Relaxed crystal structures

Ba3RhN3 (P63/m), relaxed in r2SCAN+rVV10:
{"group": "P6_3/m", "cell": {"a": 8.021, "c": 5.591}, "sites": [["Ba", "6h", 0.3647, 0.0992, 0.25], ["Rh", "2c", "1/3", "2/3", 0.25], ["N", "6h", 0.113, 0.6899, 0.25]]}

Ba3TcN3 (P63/m), relaxed in r2SCAN+rVV10:
{"group": "P6_3/m", "cell": {"a": 8.203, "c": 5.584}, "sites": [["Ba", "6h", 0.3604, 0.0967, 0.25], ["Tc", "2c", "1/3", "2/3", 0.25], ["N", "6h", 0.1193, 0.683, 0.25]]}

Ba3NbN3 (P63/m), relaxed in r2SCAN+rVV10:
{"group": "P6_3/m", "cell": {"a": 8.228, "c": 5.788}, "sites": [["Ba", "6h", 0.3609, 0.1094, 0.25], ["Nb", "2c", "1/3", "2/3", 0.25], ["N", "6h", 0.1334, 0.726, 0.25]]}

Ba3IrN3 (P63/m), relaxed in PBEsol:
{"group": "P6_3/m", "cell": {"a": 8.006, "c": 5.507}, "sites": [["Ba", "6h", 0.3653, 0.1025, 0.25], ["Ir", "2c", "1/3", "2/3", 0.25], ["N", "6h", 0.1097, 0.6834, 0.25]]}
